Relaxed structures: ScNbCN

In ScNbCN, every Sc atom was replaced by Al, Ga, Y or In. Each began in the structure of ScNbCN, and the atoms and the lattice relaxed within its symmetry.

ScNbCN (P-6m2), relaxed in r2SCAN (VASP):
{"group": "P-6m2", "cell": {"a": 3.13, "c": 10.695}, "sites": [["C", "2g", 0, 0, 0.3769], ["N", "2h", "1/3", "2/3", 0.1209], ["Nb", "1a", 0, 0, 0], ["Nb", "1d", "1/3", "2/3", 0.5], ["Sc", "2i", "2/3", "1/3", 0.249]]}

ScNbCN (P-6m2), relaxed in PBEsol (VASP):
{"group": "P-6m2", "cell": {"a": 3.108, "c": 10.585}, "sites": [["C", "2g", 0, 0, 0.3767], ["N", "2h", "1/3", "2/3", 0.1205], ["Nb", "1a", 0, 0, 0], ["Nb", "1d", "1/3", "2/3", 0.5], ["Sc", "2i", "2/3", "1/3", 0.2492]]}

ScNbCN (P-6m2), relaxed in vdW-DF3-opt2 (Quantum ESPRESSO):
{"group": "P-6m2", "cell": {"a": 3.121, "c": 10.637}, "sites": [["C", "2g", 0, 0, 0.3761], ["N", "2h", "1/3", "2/3", 0.1213], ["Nb", "1a", 0, 0, 0], ["Nb", "1d", "1/3", "2/3", 0.5], ["Sc", "2i", "2/3", "1/3", 0.2491]]}

AlNbCN (P-6m2), relaxed in PBEsol (VASP):
{"group": "P-6m2", "cell": {"a": 2.993, "c": 10.17}, "sites": [["Al", "2i", "2/3", "1/3", 0.2538], ["C", "2g", 0, 0, 0.367], ["N", "2h", "1/3", "2/3", 0.1321], ["Nb", "1a", 0, 0, 0], ["Nb", "1d", "1/3", "2/3", 0.5]]}

AlNbCN (P-6m2), relaxed in vdW-DF3-opt2 (Quantum ESPRESSO):
{"group": "P-6m2", "cell": {"a": 3.008, "c": 10.242}, "sites": [["Al", "2i", "2/3", "1/3", 0.2537], ["C", "2g", 0, 0, 0.367], ["N", "2h", "1/3", "2/3", 0.1328], ["Nb", "1a", 0, 0, 0], ["Nb", "1d", "1/3", "2/3", 0.5]]}

GaNbCN (P-6m2), unstable to distortion according to a learned potential, relaxed in PBEsol (VASP):
{"group": "P-6m2", "cell": {"a": 3.045, "c": 10.413}, "sites": [["C", "2g", 0, 0, 0.3698], ["Ga", "2i", "2/3", "1/3", 0.2623], ["N", "2h", "1/3", "2/3", 0.123], ["Nb", "1a", 0, 0, 0], ["Nb", "1d", "1/3", "2/3", 0.5]]}

GaNbCN (P-6m2), unstable to distortion according to a learned potential, relaxed in vdW-DF3-opt2 (Quantum ESPRESSO):
{"group": "P-6m2", "cell": {"a": 3.062, "c": 10.494}, "sites": [["C", "2g", 0, 0, 0.3695], ["Ga", "2i", "2/3", "1/3", 0.2631], ["N", "2h", "1/3", "2/3", 0.1226], ["Nb", "1a", 0, 0, 0], ["Nb", "1d", "1/3", "2/3", 0.5]]}

YNbCN (P-6m2), relaxed in PBEsol (VASP):
{"group": "P-6m2", "cell": {"a": 3.214, "c": 11.106}, "sites": [["C", "2g", 0, 0, 0.3859], ["N", "2h", "1/3", "2/3", 0.1124], ["Nb", "1a", 0, 0, 0], ["Nb", "1d", "1/3", "2/3", 0.5], ["Y", "2i", "2/3", "1/3", 0.2496]]}

YNbCN (P-6m2), relaxed in vdW-DF3-opt2 (Quantum ESPRESSO):
{"group": "P-6m2", "cell": {"a": 3.232, "c": 11.174}, "sites": [["C", "2g", 0, 0, 0.3854], ["N", "2h", "1/3", "2/3", 0.1129], ["Nb", "1a", 0, 0, 0], ["Nb", "1d", "1/3", "2/3", 0.5], ["Y", "2i", "2/3", "1/3", 0.2495]]}

InNbCN (P-6m2), relaxed in PBEsol (VASP):
{"group": "P-6m2", "cell": {"a": 3.152, "c": 11.092}, "sites": [["C", "2g", 0, 0, 0.3836], ["In", "2i", "2/3", "1/3", 0.2571], ["N", "2h", "1/3", "2/3", 0.113], ["Nb", "1a", 0, 0, 0], ["Nb", "1d", "1/3", "2/3", 0.5]]}

InNbCN (P-6m2), relaxed in vdW-DF3-opt2 (Quantum ESPRESSO):
{"group": "P-6m2", "cell": {"a": 3.171, "c": 11.195}, "sites": [["C", "2g", 0, 0, 0.3839], ["In", "2i", "2/3", "1/3", 0.2574], ["N", "2h", "1/3", "2/3", 0.1127], ["Nb", "1a", 0, 0, 0], ["Nb", "1d", "1/3", "2/3", 0.5]]}

GaNbCN (P-6m2), held on the lattice of ScNbCN, relaxed in r2SCAN (VASP):
{"group": "P-6m2", "cell": {"a": 3.13, "c": 10.695}, "sites": [["C", "2g", 0, 0, 0.3699], ["Ga", "2i", "2/3", "1/3", 0.2665], ["N", "2h", "1/3", "2/3", 0.1198], ["Nb", "1a", 0, 0, 0], ["Nb", "1d", "1/3", "2/3", 0.5]]}

GaNbCN (P-6m2), held on the lattice of ScNbCN, relaxed in PBEsol (VASP):
{"group": "P-6m2", "cell": {"a": 3.108, "c": 10.585}, "sites": [["C", "2g", 0, 0, 0.3705], ["Ga", "2i", "2/3", "1/3", 0.2663], ["N", "2h", "1/3", "2/3", 0.1196], ["Nb", "1a", 0, 0, 0], ["Nb", "1d", "1/3", "2/3", 0.5]]}

GaNbCN (P-6m2), held on the lattice of ScNbCN, relaxed in vdW-DF3-opt2 (Quantum ESPRESSO):
{"group": "P-6m2", "cell": {"a": 3.121, "c": 10.637}, "sites": [["C", "2g", 0, 0, 0.37], ["Ga", "2i", "2/3", "1/3", 0.2668], ["N", "2h", "1/3", "2/3", 0.1194], ["Nb", "1a", 0, 0, 0], ["Nb", "1d", "1/3", "2/3", 0.5]]}
